Relaxed structures: I41/amd MoB(001) on Fm-3m Au(100)

8 cells of MoB(001) on 9 of Au(100), with [110] along [011]; the film is strained by −1.0% and −1.0% in the plane and +1.0% along its normal. The learned potential PET-MAD placed the film on the substrate, for up to three pairs of terminations. DFT then relaxed up to 6 Å on each side of the interface, with the rest of the substrate held and the rest of the film rigid, and the same atoms of each slab alone.

The interface (54 Au, 48 B and 48 Mo atoms), relaxed in r2SCAN+rVV10:
150
Lattice="8.722 0 0 0 8.722 0 0 0 38.4" pbc="T T F"
Au 1.456 1.448 7.412
Au 4.364 1.448 7.412
Au 7.271 1.448 7.412
Au 1.456 4.355 7.412
Au 4.364 4.355 7.412
Au 7.271 4.355 7.412
Au 1.456 7.262 7.412
Au 4.364 7.262 7.412
Au 7.271 7.262 7.412
Au 0.001 2.9 9.448
Au 2.908 2.9 9.448
Au 5.816 2.9 9.448
Au 0.001 5.807 9.448
Au 2.908 5.807 9.448
Au 5.816 5.807 9.448
Au 0.001 8.715 9.448
Au 2.908 8.715 9.448
Au 5.816 8.715 9.448
Au 1.46 1.457 11.516
Au 4.368 1.457 11.516
Au 7.275 1.457 11.516
Au 1.46 4.364 11.516
Au 4.368 4.364 11.516
Au 7.275 4.364 11.516
Au 1.46 7.271 11.516
Au 4.368 7.271 11.516
Au 7.275 7.271 11.516
Au 5.815 2.907 13.55
Au 0.006 5.821 13.538
Au 0.005 0.009 13.574
Au 2.917 0.009 13.551
Au 5.815 0.009 13.553
Au 0.006 2.91 13.575
Au 2.917 2.906 13.552
Au 2.916 5.82 13.574
Au 5.817 5.821 13.575
Au 1.525 1.459 15.585
Au 7.202 1.461 15.585
Au 4.365 4.294 15.585
Au 1.454 4.375 15.615
Au 7.28 4.379 15.607
Au 1.446 7.267 15.615
Au 4.363 7.34 15.585
Au 7.279 7.273 15.62
Au 4.364 1.456 15.762
Au 0.004 0.071 17.586
Au 8.719 2.873 17.572
Au 2.965 5.819 17.581
Au 5.766 5.812 17.577
Au 0.003 5.827 17.714
Au 2.87 2.944 17.76
Au 5.869 2.961 17.764
Au 2.855 8.669 17.765
Au 5.85 8.685 17.761
B 8.719 1.447 19.581
B 4.358 5.807 19.581
B 2.166 3.638 19.718
B 6.55 3.638 19.741
B 2.166 7.977 19.739
B 6.549 7.977 19.718
B 8.718 5.806 19.839
B 4.358 1.447 19.861
Mo 2.191 1.447 20.179
Mo 6.525 1.446 20.18
Mo 0 3.628 20.236
Mo 4.357 3.613 20.18
Mo 2.175 5.804 20.235
Mo 6.54 5.811 20.236
Mo 4.358 8.002 20.179
Mo 8.715 7.984 20.235
Mo 8.719 1.446 21.993
Mo 2.184 3.62 22.032
Mo 4.357 5.808 21.993
Mo 2.179 7.99 22.05
Mo 6.532 7.994 22.032
Mo 4.357 1.446 22.103
Mo 6.536 3.625 22.051
Mo 8.719 5.807 22.088
B 2.176 1.446 22.749
B 6.539 1.447 22.748
B 4.358 3.628 22.749
B 4.357 7.986 22.748
B 8.72 3.626 22.756
B 2.177 5.806 22.755
B 6.538 5.809 22.756
B 8.717 7.988 22.755
B 3.262 0.351 23.796
B 7.628 0.36 23.762
B 1.086 2.533 23.762
B 5.453 2.542 23.796
B 3.271 4.717 23.762
B 7.626 4.715 23.79
B 1.089 6.9 23.79
B 5.444 6.897 23.762
Mo 1.083 0.357 24.493
Mo 5.45 0.353 24.505
Mo 3.264 2.539 24.505
Mo 7.632 2.535 24.494
Mo 1.089 4.714 24.503
Mo 5.447 4.721 24.494
Mo 3.268 6.894 24.493
Mo 7.626 6.9 24.503
Mo 3.267 0.356 26.294
Mo 7.628 0.356 26.294
Mo 1.087 2.537 26.294
Mo 5.447 2.537 26.294
Mo 3.267 4.717 26.294
Mo 7.628 4.717 26.294
Mo 1.087 6.897 26.294
Mo 5.447 6.897 26.294
B 1.086 0.355 27.004
B 5.447 0.355 27.004
B 3.267 2.535 27.004
B 7.628 2.535 27.004
B 1.086 4.716 27.004
B 5.447 4.716 27.004
B 3.267 6.896 27.004
B 7.628 6.896 27.004
B 2.177 1.445 28.07
B 6.538 1.445 28.07
B 4.357 3.625 28.07
B 8.718 3.625 28.07
B 2.177 5.806 28.07
B 6.538 5.806 28.07
B 4.357 7.986 28.07
B 8.718 7.986 28.07
Mo 4.358 1.445 28.719
Mo 8.719 1.445 28.719
Mo 2.177 3.625 28.719
Mo 6.538 3.625 28.719
Mo 4.358 5.806 28.719
Mo 8.719 5.806 28.719
Mo 2.177 7.986 28.719
Mo 6.538 7.986 28.719
Mo 2.179 1.45 30.631
Mo 6.54 1.45 30.631
Mo 4.359 3.631 30.631
Mo 8.72 3.631 30.631
Mo 2.179 5.811 30.631
Mo 6.54 5.811 30.631
Mo 4.359 7.992 30.631
Mo 8.72 7.992 30.631
B 4.359 1.451 30.964
B 8.72 1.451 30.964
B 2.179 3.631 30.964
B 6.54 3.631 30.964
B 4.359 5.812 30.964
B 8.72 5.812 30.964
B 2.179 7.992 30.964
B 6.54 7.992 30.964

The strained slab of I41/amd MoB(001) alone (48 B and 48 Mo atoms), relaxed in r2SCAN+rVV10:
96
Lattice="8.722 0 0 0 8.722 0 0 0 25.6" pbc="T T F"
B 4.354 1.446 7.171
B 8.715 1.446 7.171
B 2.173 3.626 7.17
B 6.534 3.626 7.17
B 4.354 5.807 7.171
B 8.715 5.807 7.171
B 2.173 7.987 7.17
B 6.534 7.987 7.17
Mo 2.173 1.446 7.602
Mo 6.534 1.446 7.602
Mo 4.354 3.627 7.602
Mo 8.715 3.627 7.602
Mo 2.173 5.807 7.602
Mo 6.534 5.807 7.602
Mo 4.354 7.988 7.602
Mo 8.715 7.988 7.602
Mo 4.354 1.446 9.454
Mo 8.715 1.446 9.454
Mo 2.173 3.626 9.454
Mo 6.534 3.626 9.454
Mo 4.354 5.807 9.454
Mo 8.715 5.807 9.454
Mo 2.173 7.987 9.454
Mo 6.534 7.987 9.454
B 2.173 1.446 10.153
B 6.534 1.446 10.153
B 4.354 3.626 10.153
B 8.715 3.626 10.153
B 2.173 5.807 10.153
B 6.534 5.807 10.153
B 4.354 7.987 10.153
B 8.715 7.987 10.153
B 3.264 0.356 11.184
B 7.625 0.356 11.184
B 1.083 2.536 11.184
B 5.444 2.536 11.184
B 3.264 4.717 11.184
B 7.625 4.717 11.184
B 1.083 6.897 11.184
B 5.444 6.897 11.184
Mo 1.083 0.356 11.904
Mo 5.444 0.356 11.904
Mo 3.264 2.536 11.904
Mo 7.625 2.536 11.904
Mo 1.083 4.717 11.904
Mo 5.444 4.717 11.904
Mo 3.264 6.897 11.904
Mo 7.625 6.897 11.904
Mo 3.264 0.356 13.698
Mo 7.625 0.356 13.698
Mo 1.083 2.536 13.698
Mo 5.444 2.536 13.698
Mo 3.264 4.717 13.698
Mo 7.625 4.717 13.698
Mo 1.083 6.897 13.698
Mo 5.444 6.897 13.698
B 1.083 0.354 14.408
B 5.444 0.354 14.408
B 3.264 2.535 14.408
B 7.625 2.535 14.408
B 1.083 4.715 14.408
B 5.444 4.715 14.408
B 3.264 6.896 14.408
B 7.625 6.896 14.408
B 2.173 1.445 15.474
B 6.534 1.445 15.474
B 4.354 3.625 15.474
B 8.715 3.625 15.474
B 2.173 5.806 15.474
B 6.534 5.806 15.474
B 4.354 7.986 15.474
B 8.715 7.986 15.474
Mo 4.354 1.445 16.123
Mo 8.716 1.445 16.123
Mo 2.174 3.625 16.123
Mo 6.535 3.625 16.123
Mo 4.354 5.806 16.123
Mo 8.716 5.806 16.123
Mo 2.174 7.986 16.123
Mo 6.535 7.986 16.123
Mo 2.175 1.45 18.036
Mo 6.536 1.45 18.036
Mo 4.356 3.631 18.036
Mo 8.717 3.631 18.036
Mo 2.175 5.811 18.036
Mo 6.536 5.811 18.036
Mo 4.356 7.992 18.036
Mo 8.717 7.992 18.036
B 4.356 1.451 18.369
B 8.717 1.451 18.369
B 2.175 3.631 18.369
B 6.536 3.631 18.369
B 4.356 5.812 18.369
B 8.717 5.812 18.369
B 2.175 7.992 18.369
B 6.536 7.992 18.369
